Relaxed structures: F-43m CuBr(110) on F-43m TiCoSb(110)

1 cell of CuBr(110) on 1 of TiCoSb(110), with [1-10] along [1-10]; the film is strained by +3.8% and +3.8% in the plane and −4.3% along its normal. The learned potential PET-MAD placed the film on the substrate, for up to three pairs of terminations. DFT then relaxed up to 6 Å on each side of the interface, with the rest of the substrate held and the rest of the film rigid, and the same atoms of each slab alone.

The interface (12 Br, 11 Co, 12 Cu, 11 Sb and 11 Ti atoms), relaxed in r2SCAN+rVV10:
57
Lattice="4.1292 0 0 0 5.8395 0 0 0 57.6" pbc="T T F"
Sb 4.126 2.806 7.07
Co 2.061 4.296 7.417
Ti 4.128 5.751 7.383
Ti 2.066 2.919 9.228
Co 4.126 1.406 9.298
Sb 2.063 5.836 9.344
Sb 4.128 2.91 11.335
Co 2.063 4.369 11.387
Ti 0.001 5.83 11.375
Sb 2.065 0 13.411
Co 0 1.46 13.411
Ti 2.065 2.92 13.411
Ti 0 0 15.476
Sb 0 2.92 15.476
Co 2.065 4.38 15.476
Sb 2.065 0 17.54
Co 0 1.46 17.54
Ti 2.065 2.92 17.54
Ti 0 0 19.605
Sb 0 2.92 19.605
Co 2.065 4.38 19.605
Sb 2.065 0 21.669
Co 0 1.46 21.669
Ti 2.065 2.92 21.669
Sb 0.003 2.917 23.736
Co 2.068 4.386 23.735
Ti 0.005 5.836 23.722
Sb 2.076 0.036 25.766
Co 0.009 1.445 25.802
Ti 2.07 2.965 25.814
Co 2.074 4.407 27.752
Ti 0.028 0.027 27.852
Sb 0.007 2.904 27.888
Cu 2.073 2.302 29.259
Br 2.15 5.736 29.834
Cu 2.888 1.756 31.664
Br 0.819 2.963 31.667
Br 3.05 0.047 33.474
Cu 1.005 4.573 33.525
Cu 3.069 1.609 35.398
Br 1.001 2.958 35.399
Br 3.066 0.038 37.3
Cu 1.004 4.529 37.299
Cu 3.069 1.609 39.201
Br 1.001 2.958 39.202
Br 3.066 0.038 41.104
Cu 1.004 4.529 41.103
Cu 3.069 1.609 43.005
Br 1.001 2.958 43.006
Br 3.066 0.038 44.908
Cu 1.004 4.529 44.907
Br 1.009 2.821 46.686
Cu 3.011 1.499 47.058
Br 3.447 5.568 48.655
Cu 1.696 3.96 48.751
Cu 2.97 1.897 49.616
Br 0.932 2.665 50.604

The strained slab of F-43m CuBr(110) alone (12 Br and 12 Cu atoms), relaxed in r2SCAN+rVV10:
24
Lattice="4.1292 0 0 0 5.8395 0 0 0 34.56" pbc="T T F"
Br 3.152 5.581 6.829
Cu 1.117 4.792 7.806
Cu 2.375 1.002 8.698
Br 0.638 2.629 8.774
Cu 1.101 4.398 10.363
Br 3.1 5.721 10.751
Cu 3.097 1.596 12.524
Br 1.029 2.945 12.525
Br 3.094 0.025 14.427
Cu 1.032 4.516 14.426
Cu 3.097 1.596 16.328
Br 1.029 2.945 16.329
Br 3.094 0.025 18.231
Cu 1.032 4.516 18.23
Cu 3.097 1.596 20.132
Br 1.029 2.945 20.133
Br 3.094 0.025 22.035
Cu 1.032 4.516 22.033
Br 1.037 2.808 23.813
Cu 3.039 1.486 24.185
Br 3.475 5.555 25.781
Cu 1.724 3.947 25.878
Cu 2.998 1.884 26.743
Br 0.96 2.652 27.731
